Relaxed structures: In0.125Ga0.875N/Al0.5Ga0.5N on GaN(0001)

Each layer is strained to the substrate's lattice, and an alloy is one quasirandom cell.

A superlattice of the two layers (Al12Ga33In3N48), relaxed in r2SCAN:
96
Lattice="6.364 0 0 -3.182 5.5114 0 0 0 31.0207" pbc="T T T"
N 0.004 1.731 0.647
N -1.684 4.649 0.642
N 1.684 4.645 0.645
N 3.179 1.838 0.654
Ga 1.589 0.919 1.337
Ga 4.776 0.919 1.329
Ga 3.182 3.677 1.33
In -0.002 3.676 1.38
N 1.588 0.919 3.315
N 4.777 0.92 3.31
N 3.183 3.676 3.3
N 0 3.674 3.495
Ga 0 1.818 4.015
Ga 3.183 1.841 3.951
Ga -1.613 4.601 4
Ga 1.613 4.602 3.997
N 3.182 1.848 5.908
N -1.608 4.597 5.949
N 1.608 4.597 5.947
N 0 1.831 5.979
Ga 1.612 0.918 6.576
Ga 4.752 0.918 6.577
Ga 0 3.695 6.567
Ga 3.181 3.668 6.602
N 1.693 0.878 8.51
N 4.671 0.877 8.51
N 0 3.787 8.522
N 3.181 3.666 8.57
In -0.001 1.832 9.246
Ga 3.182 1.832 9.238
Ga -1.597 4.61 9.197
Ga 1.596 4.61 9.2
N 3.181 1.835 11.233
N -1.684 4.654 11.152
N 1.681 4.654 11.156
N -0.002 1.74 11.352
Ga 1.599 0.904 11.919
Ga 4.763 0.905 11.923
Ga 3.182 3.687 11.863
In -0.003 3.716 11.96
N 1.598 0.898 13.889
N 4.764 0.901 13.899
N 3.183 3.672 13.855
N -0.003 3.672 14.073
Ga 3.178 1.836 14.532
Ga 0.003 1.805 14.563
Ga -1.615 4.592 14.592
Ga 1.614 4.588 14.582
N 0.036 1.836 16.525
N 3.145 1.856 16.496
N 1.606 4.552 16.533
N -1.605 4.592 16.553
Al 1.596 0.915 17.11
Ga 4.767 0.916 17.116
Al 0.001 3.668 17.08
Al 3.183 3.664 17.117
N 1.634 0.936 19.001
N 3.183 3.625 19.002
N 0.003 3.673 18.972
N 4.735 0.934 19.063
Ga 0.009 1.837 19.627
Al 3.176 1.839 19.644
Ga -1.591 4.588 19.625
Ga 1.594 4.58 19.644
N 3.177 1.878 21.541
N 0.005 1.837 21.57
N -1.626 4.573 21.58
N 1.625 4.569 21.602
Ga 1.597 0.917 22.199
Ga 4.767 0.924 22.191
Ga -0.005 3.674 22.202
Al 3.187 3.667 22.189
N 4.773 0.96 24.147
N 3.223 3.652 24.085
N 1.592 0.916 24.161
N -0.038 3.654 24.152
Al 0.004 1.837 24.726
Al 3.179 1.844 24.709
Al -1.597 4.59 24.726
Ga 1.6 4.586 24.72
N 0.035 1.857 26.614
N 3.144 1.864 26.59
N -1.596 4.593 26.627
N 1.594 4.553 26.665
Al 1.597 0.923 27.2
Ga 4.763 0.931 27.215
Al -0.007 3.673 27.216
Al 3.188 3.665 27.218
N 1.636 0.944 29.093
N 3.186 3.623 29.103
N -0.002 3.673 29.108
N 4.731 0.947 29.156
Ga 0.009 1.822 29.734
Ga -1.606 4.605 29.728
Ga 1.608 4.595 29.732
Al 3.176 1.84 29.758
